Relaxed point defects in Cu2CdGeSeS3 (Pmn21)

Each is one defect in a periodic cell, named by the atoms that it adds and removes. Nearby atoms may have rearranged, and its site needn't be the most stable one. Unless it was free, the lattice is the bulk crystal's, which may come from another functional.

Ge in place of one Se atom (Cd8Cu16Ge9S24Se7, charge -2), loosely relaxed in r2SCAN:
64
Lattice="7.7998 6.5887 -6.4008 7.7998 -6.5887 -6.4008 -7.7998 6.5887 -6.4008" pbc="T T T"
S 7.799 5.586 -16.676
Cd 3.967 7.695 -16.026
Cu 5.983 4.415 -15.921
Cu 9.613 4.416 -15.92
Se 7.8 1.255 -13.683
S 2.1 4.345 -13.713
S 5.73 4.361 -13.658
S 9.877 4.35 -13.658
S 2.091 10.924 -13.692
S 3.91 1.098 -13.458
S 11.693 1.099 -13.455
S 3.815 7.593 -13.462
Ge 3.906 5.421 -12.887
Cd 7.815 5.948 -12.885
Cu 2.055 2.244 -12.815
Cu 9.82 2.248 -12.756
Cu 5.78 2.258 -12.761
Cd 0.004 5.489 -12.778
Cd -0.006 12.071 -12.778
Cu 2.031 8.837 -12.719
S 1.778 2.244 -10.574
S -1.78 2.252 -10.571
Se 3.879 -1.364 -10.527
Se 11.718 -1.367 -10.531
S 6.004 2.255 -10.484
S 9.595 2.253 -10.48
Se 3.88 5.222 -10.509
S -1.773 8.872 -10.457
S 1.771 8.872 -10.456
S 7.799 -1.044 -10.291
S 7.797 5.533 -10.27
S 0.001 5.525 -10.228
Ge 7.799 1.133 -9.697
Ge 0 7.711 -9.66
Cu 5.948 -2.205 -9.585
Cu 9.649 -2.208 -9.591
Cd 3.835 1.111 -9.624
Cu 5.952 4.369 -9.558
Cu 9.64 4.37 -9.559
Cd -3.887 7.688 -9.595
Cd 3.887 7.69 -9.59
Ge -0.001 1.189 -9.522
Cu -1.841 4.293 -9.522
Cu 1.84 4.284 -9.524
Se 7.802 -5.235 -7.323
S 5.705 -2.243 -7.31
Se 7.797 1.364 -7.324
S -2.177 4.195 -7.252
S 2.153 4.168 -7.252
S 5.702 4.334 -7.291
Ge -0.009 1.786 -7.239
S 3.983 0.998 -7.062
Ge 3.898 -1.173 -6.487
Cd -0.004 5.287 -6.478
Ge -3.902 5.477 -6.511
Ge 3.882 5.47 -6.52
Cu 5.751 -4.346 -6.412
Cu -2.121 2.047 -6.327
Cu 2.109 2.021 -6.333
Cu 5.761 2.247 -6.319
Se 3.916 -1.37 -4.11
S 1.801 2.25 -4.058
S -1.802 2.254 -4.054
Ge -0.001 1.107 -3.282

Ge in place of one Se atom (Cd8Cu16Ge9S24Se7, charge -1, atomic moments summing to 0.7 μB), loosely relaxed in r2SCAN:
64
Lattice="7.7998 6.5887 -6.4008 7.7998 -6.5887 -6.4008 -7.7998 6.5887 -6.4008" pbc="T T T"
S 7.798 5.582 -16.674
Cu 5.989 4.39 -15.936
Cu 9.609 4.392 -15.938
Se 7.798 1.291 -13.708
S 2.111 4.333 -13.704
S 5.717 4.32 -13.674
S 9.885 4.316 -13.676
S 2.099 10.915 -13.697
S 3.896 1.054 -13.456
S 11.7 1.051 -13.456
S 3.882 7.599 -13.482
Ge 3.922 5.412 -12.894
Cd 7.807 5.833 -12.901
Cu 2.057 2.232 -12.786
Cu 5.763 2.221 -12.763
Cu 9.834 2.218 -12.761
Cd 0 5.474 -12.789
Cu 2.068 8.81 -12.761
Cd -0.003 12.072 -12.78
Se 3.882 -1.37 -10.518
Se 11.716 -1.371 -10.517
S -1.776 2.262 -10.541
S 1.774 2.262 -10.541
S 6.014 2.259 -10.488
S 9.584 2.258 -10.487
Se 3.889 5.218 -10.519
S -1.779 8.861 -10.487
S 1.777 8.861 -10.486
S 7.798 -1.041 -10.282
S 7.798 5.525 -10.266
S -0.001 5.537 -10.24
Cd 3.853 1.121 -9.653
Ge 7.799 1.133 -9.693
Cd 11.745 1.12 -9.653
Ge 0 7.72 -9.682
Cu 5.954 -2.199 -9.57
Cu 9.643 -2.196 -9.572
Cu 5.952 4.369 -9.56
Cu 9.643 4.369 -9.561
Cd -3.878 7.681 -9.603
Cd 3.877 7.681 -9.603
Ge -0.001 1.181 -9.533
Cu -1.84 4.323 -9.541
Cu 1.838 4.324 -9.54
Se 7.798 -5.232 -7.311
S 5.688 -2.256 -7.302
Se 7.8 1.362 -7.315
S -2.168 4.271 -7.273
S 2.162 4.264 -7.271
S 5.697 4.325 -7.294
Ge -0.005 1.705 -7.191
S 3.915 1.01 -7.081
Ge 3.878 -1.177 -6.492
Cd -0.002 5.365 -6.458
Ge -3.923 5.463 -6.486
Ge 3.918 5.459 -6.486
Cu 5.739 -4.36 -6.385
Cu 5.732 2.218 -6.361
Cu -2.159 2.164 -6.268
Cu 2.149 2.153 -6.265
Se 3.909 -1.371 -4.117
S -1.793 2.263 -4.029
S 1.791 2.263 -4.027
Ge -0.001 1.091 -3.266

Ge in place of one Cu atom (Cd8Cu15Ge9S24Se8, charge +3), loosely relaxed in r2SCAN:
64
Lattice="7.7998 6.5887 -6.4008 7.7998 -6.5887 -6.4008 -7.7998 6.5887 -6.4008" pbc="T T T"
S 7.805 5.53 -16.626
Cu 5.946 4.374 -15.956
Cu 9.628 4.337 -15.924
Se 7.777 1.357 -13.698
S 2.071 4.318 -13.679
S 5.701 4.337 -13.697
S 9.902 4.302 -13.672
S 2.095 10.9 -13.699
S 3.899 1.101 -13.469
S 3.893 7.619 -13.456
S 11.717 1.032 -13.436
Ge 1.997 2.205 -12.807
Cu 5.744 2.25 -12.765
Cu 9.857 2.207 -12.759
Ge 4.001 5.484 -12.819
Cd 7.833 5.503 -12.809
Cu 2.072 8.805 -12.743
Cd -0.032 11.914 -12.746
Se 3.867 -1.379 -10.474
Se 11.69 -1.384 -10.507
S -1.798 2.299 -10.468
S 1.812 2.263 -10.497
S 6.054 2.28 -10.5
S 9.601 2.274 -10.495
Se 3.933 5.215 -10.487
S 1.792 8.848 -10.48
S -1.743 8.879 -10.494
S 7.796 -1.042 -10.227
S -0.001 5.549 -10.237
S 7.812 5.548 -10.239
Ge -0.095 1.096 -9.673
Ge 7.835 1.145 -9.687
Ge 0.013 7.731 -9.662
Cu 5.948 -2.212 -9.556
Cd 4.061 1.061 -9.553
Cd 11.679 1.089 -9.626
Cu 1.863 4.387 -9.584
Cu 9.645 4.362 -9.565
Cd 3.887 7.705 -9.582
Cu 9.625 -2.239 -9.541
Cu -1.85 4.393 -9.534
Cu 5.983 4.362 -9.541
Se 7.761 -5.262 -7.299
S 5.655 -2.277 -7.3
Se 0.007 1.41 -7.33
Se 7.825 1.394 -7.324
S 2.111 4.332 -7.318
S 5.666 4.302 -7.292
S -2.137 4.363 -7.277
S 3.903 1.033 -7.034
Ge 3.873 -1.152 -6.473
Ge 3.893 5.44 -6.476
Cd 7.628 -1.007 -6.357
Cu 2.08 2.248 -6.38
Cu 5.756 2.205 -6.354
Cu -2.073 2.25 -6.359
Ge -3.945 5.37 -6.419
Cd 0.018 5.485 -6.379
Cu 5.701 -4.339 -6.307
Se 3.898 -1.37 -4.103
S -1.78 2.276 -4.084
S 1.804 2.29 -4.112
Ge 0.027 1.143 -3.396
Cd 3.947 1.122 -3.352

Ge in place of one Cu atom (Cd8Cu15Ge9S24Se8, charge +1), relaxed in r2SCAN:
64
Lattice="7.7998 6.5887 -6.4008 7.7998 -6.5887 -6.4008 -7.7998 6.5887 -6.4008" pbc="T T T"
S 7.78 5.512 -16.617
Cu 9.627 4.334 -15.946
Cu 5.936 4.355 -15.937
S 1.982 4.76 -13.875
Se 7.836 1.391 -13.719
S 5.593 4.297 -13.693
S 9.89 4.303 -13.686
S 2.112 10.887 -13.696
S 4.12 0.83 -13.599
S 11.757 1.048 -13.458
S 3.963 7.708 -13.431
Ge 3.873 5.545 -12.905
Cu 5.765 2.209 -12.755
Cu 9.91 2.201 -12.769
Ge 2.301 2.458 -12.769
Cd 7.746 5.367 -12.75
Cu 2.071 8.788 -12.763
Cd 0.023 12.042 -12.758
Se 3.845 5.186 -10.551
Se 3.871 -1.397 -10.521
Se 11.711 -1.347 -10.53
S 5.985 2.284 -10.498
S 9.563 2.26 -10.513
S 1.789 8.835 -10.5
S -1.768 8.872 -10.512
S -1.793 2.235 -10.446
S 7.719 -1.016 -10.302
S 1.721 2.196 -10.297
S -0.034 5.557 -10.242
S 7.79 5.553 -10.191
Cu 9.601 -2.149 -9.713
Ge 7.777 1.151 -9.703
Ge -0.001 7.74 -9.678
Ge -0.083 1.065 -9.563
Cd 3.942 1.052 -9.577
Cd 11.654 1.115 -9.589
Cu 9.626 4.346 -9.557
Cu 5.918 4.384 -9.563
Cd 3.88 7.653 -9.603
Cu 5.926 -2.211 -9.538
Cu -1.84 4.333 -9.527
Cu 1.795 4.369 -9.544
Se 7.888 -5.187 -7.251
S 5.664 -2.279 -7.282
Se 7.784 1.47 -7.347
S -2.066 4.201 -7.268
S 2.116 4.336 -7.285
S 5.691 4.36 -7.294
Se 0.029 1.264 -7.208
S 3.901 1.019 -7.029
Ge 3.868 -1.17 -6.476
Ge -3.851 5.303 -6.49
Ge 3.906 5.464 -6.484
Cd 7.618 -0.94 -6.363
Cu 5.717 2.252 -6.374
Cd -0.015 5.504 -6.45
Cu 5.779 -4.358 -6.311
Cu 2.074 2.242 -6.348
Cu -1.969 2.158 -6.245
Se 3.891 -1.43 -4.117
S 1.817 2.285 -4.071
S -1.774 2.256 -3.998
Cd 3.942 1.054 -3.343
Ge 0.043 1.152 -3.273

Cd in place of one Cu atom (Cd21Cu39Ge20S60Se20, charge +1), relaxed in r2SCAN:
160
Lattice="15.5997 0 0 7.7998 -6.5887 -12.8015 7.7998 13.1774 -6.4008" pbc="T T T"
S 13.817 2.273 -16.891
S 17.385 2.266 -16.891
S 21.609 2.285 -16.891
S 25.181 2.283 -16.89
Se 19.491 5.219 -16.914
Se 27.303 5.233 -16.912
S 15.609 5.528 -16.628
S 23.393 5.549 -16.65
Ge 15.599 1.142 -16.082
Ge 23.393 1.157 -16.094
Ge 23.413 7.733 -16.081
Cd 19.503 1.11 -16.006
Cd 27.295 1.127 -16.014
Cu 13.753 4.367 -15.952
Cu 25.241 4.385 -15.96
Ge 15.557 7.699 -16.026
Cd 27.29 7.703 -15.998
Cu 17.447 4.35 -15.937
Cu 21.554 4.381 -15.943
Cd 19.593 7.658 -15.939
S 9.876 -2.043 -13.761
S 13.466 -2.26 -13.694
S 17.706 -2.269 -13.689
S 21.271 -2.266 -13.683
Se 15.607 1.366 -13.712
Se 23.4 1.433 -13.727
S 13.486 4.329 -13.688
S 17.714 4.316 -13.675
S 21.278 4.328 -13.679
S 25.515 4.335 -13.693
Se 15.589 7.942 -13.672
Se 23.4 7.954 -13.714
S 11.72 1.098 -13.45
S 19.503 1.05 -13.45
S 11.701 7.641 -13.449
S 19.502 7.638 -13.412
Ge 11.732 -1.067 -12.872
Ge 19.481 -1.13 -12.881
Ge 19.496 5.445 -12.864
Ge 11.701 5.458 -12.883
Cd 9.831 -4.384 -12.797
Cd 15.6 -1.105 -12.805
Cd 23.297 -1 -12.784
Cd 15.599 5.455 -12.776
Cd 23.4 5.483 -12.8
Cu 25.46 8.8 -12.753
Cu 17.663 -4.355 -12.739
Cu 13.605 -4.338 -12.734
Cu 21.26 -4.344 -12.716
Cu 9.868 2.245 -12.746
Cu 13.57 2.24 -12.742
Cu 17.665 2.213 -12.745
Cu 21.329 2.23 -12.737
Cu 13.533 8.804 -12.73
Cu 17.66 8.815 -12.735
Cu 21.356 8.81 -12.738
S 13.825 -4.298 -10.474
S 17.389 -4.306 -10.482
S 21.621 -4.305 -10.47
Se 11.697 -1.357 -10.515
Se 19.497 -1.354 -10.512
S 9.586 2.277 -10.484
S 13.815 2.275 -10.477
S 17.384 2.271 -10.484
S 21.613 2.277 -10.476
Se 11.7 5.225 -10.517
Se 19.497 5.225 -10.5
S 13.813 8.854 -10.471
S 17.383 8.866 -10.476
S 21.617 8.86 -10.478
S 25.185 8.851 -10.49
S 9.607 -4.322 -10.283
S 15.595 -1.041 -10.252
S 7.79 -1.036 -10.247
S 15.604 5.537 -10.231
S 23.399 5.542 -10.248
Ge 15.601 1.144 -9.68
Ge 7.801 1.156 -9.676
Ge 15.603 7.725 -9.676
Ge 23.401 7.725 -9.682
Cu 17.438 -2.204 -9.56
Cd 11.698 1.124 -9.593
Cd 19.497 1.119 -9.597
Cu 9.644 4.378 -9.554
Cu 13.753 4.376 -9.553
Cu 21.558 4.379 -9.552
Cd 11.698 7.69 -9.601
Cd 19.499 7.701 -9.606
Cu 9.638 10.949 -9.569
Cu 13.766 10.955 -9.554
Cu 21.557 10.957 -9.553
Cu 13.754 -2.195 -9.54
Cu 21.548 -2.203 -9.541
Cu 9.638 -2.144 -9.518
Cu 17.445 4.364 -9.543
Cu 17.443 10.967 -9.55
S 5.688 -2.278 -7.28
S 9.909 -2.257 -7.261
S 13.472 -2.274 -7.282
S 17.719 -2.282 -7.296
Se 7.81 1.368 -7.311
Se 15.61 1.359 -7.309
S 9.912 4.316 -7.287
S 13.479 4.314 -7.29
S 17.715 4.306 -7.276
S 21.285 4.319 -7.289
Se 7.797 7.946 -7.313
Se 15.613 7.945 -7.309
S 9.92 10.883 -7.302
S 13.502 10.867 -7.288
S 17.71 10.9 -7.283
S 21.26 10.878 -7.291
S 19.494 7.627 -7.055
S 11.699 1.047 -7.045
S 19.502 1.043 -7.041
S 11.702 7.624 -7.049
Ge 11.7 -1.133 -6.471
Ge 19.499 -1.149 -6.497
Ge 11.696 5.441 -6.483
Ge 19.5 5.447 -6.492
Ge 11.723 11.96 -6.482
Ge 19.489 12.034 -6.478
Cd 7.788 -1.099 -6.393
Cd 15.6 -1.124 -6.437
Cu 5.751 2.215 -6.37
Cu 13.548 2.211 -6.37
Cd 7.8 5.475 -6.401
Cd 15.594 5.472 -6.42
Cu 9.858 8.782 -6.356
Cu 13.551 8.769 -6.353
Cu 21.336 8.778 -6.351
Cd 7.781 11.94 -6.368
Cd 15.605 12.067 -6.402
Cu 9.867 2.221 -6.346
Cu 17.667 2.214 -6.329
Cu 17.666 8.802 -6.348
Se 3.901 -1.394 -4.126
Se 11.703 -1.358 -4.104
S 6.038 2.295 -4.101
S 9.589 2.28 -4.085
S 13.812 2.282 -4.104
S 17.385 2.289 -4.057
Se 11.693 5.228 -4.113
Se 19.51 5.244 -4.122
S 15.598 -1.065 -3.874
S 15.563 5.561 -3.862
S 7.8 -1.041 -3.839
S 7.799 5.548 -3.847
Ge 15.584 1.12 -3.351
Cd 3.935 1.094 -3.327
Ge 7.809 1.147 -3.283
Cd 11.695 1.115 -3.207
Cu 5.958 4.385 -3.155
Cu 9.64 4.379 -3.155
Cu 17.429 4.428 -3.233
Cu 13.742 4.372 -3.148
Se 15.41 1.229 -0.963
Se 7.825 1.361 -0.912
S 4.087 0.955 -0.744
S 11.674 1.041 -0.654

One Cu vacancy (Cd20Cu39Ge20S60Se20, charge -1), relaxed in r2SCAN:
159
Lattice="15.5997 0 0 7.7998 -6.5887 -12.8015 7.7998 13.1774 -6.4008" pbc="T T T"
S 13.814 2.277 -16.873
S 17.381 2.274 -16.877
S 21.617 2.267 -16.876
S 25.182 2.267 -16.876
Se 19.516 5.224 -16.915
Se 27.298 5.225 -16.907
S 23.399 5.542 -16.648
S 15.596 5.56 -16.645
Ge 15.598 1.139 -16.078
Ge 23.398 1.13 -16.069
Ge 15.606 7.749 -16.06
Cd 19.408 7.725 -16.074
Ge 23.374 7.731 -16.083
Cd 19.497 1.118 -15.997
Cd 27.299 1.108 -15.987
Cu 17.444 4.389 -15.968
Cd 27.296 7.703 -16.005
Cu 13.762 4.385 -15.945
Cu 21.559 4.37 -15.948
Cu 25.241 4.371 -15.948
S 9.949 -2.309 -13.684
S 13.482 -2.278 -13.671
S 17.719 -2.276 -13.676
S 21.297 -2.282 -13.667
Se 23.396 1.331 -13.699
Se 15.607 1.354 -13.706
S 13.478 4.316 -13.68
S 17.718 4.311 -13.693
S 21.284 4.308 -13.681
S 25.51 4.309 -13.678
Se 15.581 7.945 -13.682
Se 23.395 7.95 -13.709
S 19.496 7.631 -13.484
S 19.503 1.039 -13.445
S 11.717 1.054 -13.441
S 11.686 7.635 -13.444
Ge 19.515 -1.15 -12.879
Ge 11.669 -1.15 -12.905
Ge 11.694 5.449 -12.878
Ge 19.499 5.456 -12.896
Cu 13.505 -4.413 -12.772
Cu 21.437 -4.424 -12.78
Cd 23.471 -1.172 -12.811
Cd 15.588 -1.125 -12.802
Cd 15.602 5.468 -12.805
Cd 23.394 5.476 -12.805
Cu 17.662 8.79 -12.753
Cu 21.329 8.795 -12.755
Cu 17.668 -4.385 -12.747
Cu 9.858 2.2 -12.748
Cu 13.556 2.214 -12.741
Cu 17.667 2.213 -12.747
Cu 21.347 2.205 -12.745
Cu 13.525 8.802 -12.731
Cu 25.452 8.812 -12.737
S 9.512 -4.326 -10.533
S 13.794 -4.326 -10.492
S 17.371 -4.322 -10.48
S 21.602 -4.331 -10.483
Se 11.678 -1.359 -10.523
Se 19.497 -1.366 -10.508
S 9.577 2.271 -10.481
S 13.813 2.275 -10.475
S 17.382 2.269 -10.481
S 21.61 2.274 -10.479
Se 11.696 5.232 -10.505
Se 19.499 5.233 -10.52
S 13.811 8.863 -10.467
S 17.384 8.861 -10.483
S 21.611 8.871 -10.483
S 25.179 8.877 -10.471
S 7.797 -1.051 -10.242
S 15.589 -1.05 -10.242
S 15.598 5.537 -10.244
S 23.399 5.546 -10.246
Ge 7.793 1.129 -9.68
Ge 15.595 1.136 -9.675
Ge 15.601 7.726 -9.677
Ge 23.396 7.735 -9.678
Cu 9.634 -2.272 -9.56
Cu 13.732 -2.222 -9.565
Cu 17.438 -2.218 -9.551
Cu 21.557 -2.231 -9.551
Cd 11.694 1.097 -9.61
Cd 19.498 1.106 -9.601
Cu 17.447 4.371 -9.552
Cd 11.691 7.708 -9.594
Cd 19.5 7.703 -9.601
Cu 9.64 4.371 -9.546
Cu 13.752 4.374 -9.54
Cu 21.554 4.375 -9.547
Cu 9.647 10.982 -9.526
Cu 13.754 10.969 -9.543
Cu 17.445 10.962 -9.549
Cu 21.559 10.972 -9.532
S 5.676 -2.277 -7.278
S 9.913 -2.283 -7.285
S 13.482 -2.272 -7.287
S 17.707 -2.266 -7.278
Se 7.791 1.357 -7.305
Se 15.601 1.364 -7.306
S 9.912 4.311 -7.277
S 13.479 4.31 -7.274
S 17.723 4.317 -7.284
S 21.284 4.309 -7.28
Se 7.812 7.95 -7.306
Se 15.617 7.941 -7.305
S 9.92 10.917 -7.262
S 13.498 10.884 -7.276
S 17.728 10.91 -7.281
S 21.32 10.935 -7.261
S 11.695 1.041 -7.051
S 19.494 1.043 -7.049
S 11.703 7.632 -7.038
S 19.52 7.647 -7.045
Ge 11.694 -1.146 -6.48
Ge 19.496 -1.139 -6.466
Ge 11.696 5.447 -6.472
Ge 19.506 5.456 -6.477
Ge 19.517 12.043 -6.476
Ge 11.723 12.052 -6.488
Cd 7.799 -1.121 -6.406
Cd 15.592 -1.106 -6.38
Cd 7.795 5.475 -6.398
Cd 15.602 5.466 -6.396
Cd 15.597 12.064 -6.406
Cd 7.833 12.19 -6.409
Cu 5.733 2.208 -6.328
Cu 9.855 2.207 -6.341
Cu 13.537 2.205 -6.339
Cu 17.66 2.216 -6.337
Cu 9.872 8.817 -6.337
Cu 13.556 8.786 -6.34
Cu 17.675 8.809 -6.339
Cu 21.365 8.827 -6.342
Se 11.702 -1.356 -4.105
Se 3.901 -1.341 -4.098
S 5.991 2.256 -4.064
S 9.577 2.269 -4.076
S 13.8 2.276 -4.078
S 17.365 2.273 -4.083
Se 11.699 5.23 -4.101
Se 19.499 5.228 -4.111
S 7.8 -1.048 -3.847
S 15.599 -1.032 -3.833
S 7.794 5.537 -3.842
S 15.6 5.537 -3.846
Ge 7.786 1.139 -3.275
Cd 11.698 1.118 -3.185
Ge 15.581 1.155 -3.233
Cd 3.854 1.127 -3.11
Cu 5.951 4.362 -3.135
Cu 9.641 4.371 -3.143
Cu 13.756 4.374 -3.13
Cu 17.449 4.381 -3.122
Se 7.8 1.363 -0.905
Se 15.738 1.463 -0.913
S 3.848 1.023 -0.594
S 11.726 1.054 -0.63

Cu in place of one Cd atom (Cd19Cu41Ge20S60Se20, charge -1), relaxed in r2SCAN:
160
Lattice="15.5997 0 0 7.7998 -6.5887 -12.8015 7.7998 13.1774 -6.4008" pbc="T T T"
S 13.809 2.264 -16.875
S 17.391 2.263 -16.878
S 21.622 2.262 -16.863
S 25.176 2.259 -16.866
Se 19.503 5.235 -16.911
Se 27.297 5.234 -16.911
S 23.399 5.545 -16.652
S 15.6 5.538 -16.644
Ge 15.6 1.139 -16.075
Ge 15.599 7.734 -16.09
Ge 23.399 7.731 -16.081
Cd 19.514 1.107 -15.976
Ge 23.398 1.122 -16.012
Cd 27.285 1.107 -15.975
Cu 17.448 4.368 -15.951
Cu 21.561 4.367 -15.95
Cu 25.237 4.365 -15.956
Cd 19.486 7.713 -16.006
Cd 27.312 7.711 -16.005
Cu 13.752 4.37 -15.947
S 13.441 -2.26 -13.681
S 17.76 -2.263 -13.68
Se 23.401 1.156 -13.651
Se 15.602 1.352 -13.705
S 13.477 4.305 -13.678
S 17.72 4.306 -13.68
S 21.293 4.297 -13.686
S 25.504 4.299 -13.688
Se 15.604 7.943 -13.713
Se 23.405 7.945 -13.708
S 9.744 -2.168 -13.603
S 21.455 -2.168 -13.604
S 11.684 1.048 -13.431
S 19.517 1.045 -13.433
S 11.704 7.633 -13.448
S 19.504 7.632 -13.449
Ge 11.612 -1.148 -12.888
Ge 19.59 -1.15 -12.886
Ge 11.686 5.44 -12.884
Ge 19.512 5.439 -12.886
Cu 13.525 -4.361 -12.751
Cu 9.83 -4.292 -12.766
Cu 21.349 -4.293 -12.764
Cd 15.601 -1.139 -12.82
Cu 23.407 -1.127 -12.767
Cu 21.413 2.184 -12.778
Cu 25.389 2.189 -12.776
Cd 15.599 5.47 -12.806
Cd 23.398 5.464 -12.804
Cu 13.551 8.817 -12.762
Cu 17.662 8.815 -12.76
Cu 21.348 8.806 -12.75
Cu 17.672 -4.362 -12.746
Cu 13.541 2.199 -12.742
Cu 17.668 2.201 -12.743
Cu 25.466 8.808 -12.749
S 9.578 -4.306 -10.483
S 13.814 -4.312 -10.483
S 17.384 -4.314 -10.481
S 21.618 -4.306 -10.482
Se 11.684 -1.364 -10.513
Se 19.513 -1.366 -10.512
S 7.799 -1.042 -10.452
S 9.573 2.274 -10.498
S 13.813 2.273 -10.475
S 17.387 2.271 -10.478
S 21.624 2.275 -10.498
Se 11.692 5.227 -10.51
Se 19.507 5.227 -10.511
S 13.813 8.872 -10.488
S 17.386 8.871 -10.489
S 21.612 8.864 -10.481
S 25.187 8.863 -10.482
S 15.597 -1.044 -10.253
S 15.599 5.548 -10.246
S 23.399 5.545 -10.243
Ge 7.799 1.08 -9.739
Ge 15.6 1.141 -9.679
Ge 15.6 7.739 -9.683
Ge 23.399 7.731 -9.679
Cu 9.582 -2.178 -9.588
Cu 13.744 -2.204 -9.563
Cu 17.449 -2.205 -9.564
Cu 21.617 -2.178 -9.586
Cd 11.675 1.109 -9.62
Cd 19.524 1.107 -9.622
Cu 17.445 4.376 -9.554
Cd 11.704 7.7 -9.596
Cd 19.496 7.699 -9.597
Cu 9.645 10.967 -9.555
Cu 21.551 10.968 -9.55
Cu 9.637 4.36 -9.547
Cu 13.753 4.377 -9.548
Cu 21.561 4.36 -9.544
Cu 13.753 10.972 -9.544
Cu 17.444 10.971 -9.549
Se 7.803 1.345 -7.351
S 5.69 -2.264 -7.312
S 9.908 -2.267 -7.311
S 13.48 -2.269 -7.289
S 17.717 -2.269 -7.289
Se 15.604 1.365 -7.306
S 9.914 4.314 -7.276
S 13.484 4.319 -7.281
S 17.712 4.319 -7.283
S 21.283 4.317 -7.275
Se 7.805 7.948 -7.306
Se 15.605 7.966 -7.314
S 9.916 10.904 -7.284
S 13.48 10.917 -7.276
S 17.716 10.915 -7.279
S 21.28 10.902 -7.282
S 11.714 1.049 -7.053
S 19.495 1.051 -7.054
S 11.713 7.634 -7.04
S 19.497 7.633 -7.04
Ge 11.69 -1.137 -6.492
Ge 19.508 -1.136 -6.492
Ge 11.702 5.445 -6.462
Ge 19.495 5.445 -6.462
Ge 11.691 12.058 -6.48
Ge 19.505 12.055 -6.48
Cd 7.799 -1.106 -6.41
Cd 15.598 -1.111 -6.404
Cu 5.759 2.2 -6.366
Cu 9.853 2.197 -6.367
Cd 7.8 5.471 -6.392
Cd 15.599 5.493 -6.392
Cd 7.799 12.062 -6.401
Cd 15.599 12.082 -6.406
Cu 13.551 2.221 -6.325
Cu 17.663 2.224 -6.326
Cu 9.87 8.802 -6.342
Cu 13.553 8.813 -6.327
Cu 17.663 8.814 -6.329
Cu 21.344 8.799 -6.341
Se 3.901 -1.348 -4.117
Se 11.697 -1.348 -4.116
S 6.018 2.277 -4.093
S 9.582 2.276 -4.096
S 13.817 2.29 -4.059
S 17.381 2.289 -4.06
Se 11.718 5.219 -4.092
Se 19.474 5.218 -4.092
S 15.595 5.548 -3.86
S 7.798 -1.04 -3.848
S 15.598 -1.043 -3.846
S 7.799 5.538 -3.835
Ge 7.8 1.148 -3.282
Ge 15.599 1.145 -3.269
Cd 3.899 1.127 -3.195
Cd 11.7 1.127 -3.197
Cu 5.943 4.378 -3.143
Cu 9.653 4.375 -3.142
Cu 13.774 4.383 -3.073
Cu 17.414 4.382 -3.071
Se 15.592 1.35 -0.904
Se 7.798 1.382 -0.91
S 3.867 1.073 -0.638
S 11.721 1.069 -0.64
